Orthorhombic Cs2Na2HfS4 from first principles

Cs2Na2HfS4 was derived from Cs2Na2HfTe4 (C222; itself a constructed crystal) by replacing Te by S.

We optimised the atoms and lattice with plane-wave HSE06 in VASP, keeping the symmetry. For comparison we relaxed it with r2SCAN (VASP) and the machine-learned potential MACE-MPA-0.

Computing times, on virtual CPUs of a shared Intel Xeon server
Method | k-points | One run
HSE06 (VASP) | 3×3×3 | not given
r2SCAN (VASP) | 4×4×3 | not given
MS2 (GPAW) | 4×4×3 | 4.3 min on 2 CPUs
MN15-L (VASP) | 4×4×3 | not given
PBE0 (VASP) | 2×2×2 | not given
MACE-MPA-0 | n/a | under 1 s on 1 CPU
One run is the wall time to compute the 9-atom cell from scratch, at fixed geometry with those k-points, plus any analysis of its bands, orbitals and charges, which differs between methods. Semilocal runs correct the energies, forces and stresses of HSE06 (VASP) for a coarse k-mesh, and a single run's time leaves them out.

A machine-learned potential finds that this structure, once disturbed, distorts and gains at least 15 meV per atom. The formation energy's elemental references include the S8 molecule. The HSE06 k-mesh is coarse, which can put its gap about 0.05 eV off.

The crystal is orthorhombic (C222). Its primitive cell in JSON:
{"lattice_angstrom": [[3.3348, -7.0811, 0.0], [3.3348, 7.0811, 0.0], [0.0, 0.0, 6.6473]], "species": ["Na", "Na", "S", "S", "S", "S", "Cs", "Cs", "Hf"], "fractional": [[0.0, 0.0, 0.0], [0.5, 0.5, 0.5], [0.8033, 0.6056, 0.7953], [0.1967, 0.3944, 0.7953], [0.6056, 0.8033, 0.2047], [0.3944, 0.1967, 0.2047], [0.0, 0.5, 0.2492], [0.5, 0.0, 0.7508], [0.5, 0.5, 0.0]]}

Band gap (eV): HSE06 gives 3.95, r2SCAN gives 3.60
Formation energy (eV/atom): HSE06 gives −1.461, r2SCAN gives −1.582, MACE-MPA-0 gives −1.358
Volume per atom (Å³): HSE06 gives 34.88, r2SCAN gives 33.85, MACE-MPA-0 gives 34.60
Harmonic-mean electron mass (m_e): r2SCAN gives 0.534

In HSE06 the gap is indirect; the conduction edge is mainly S s and Cs s.

At 0 K, PBEsol in the program GPAW finds a vibration that is very soft or unstable.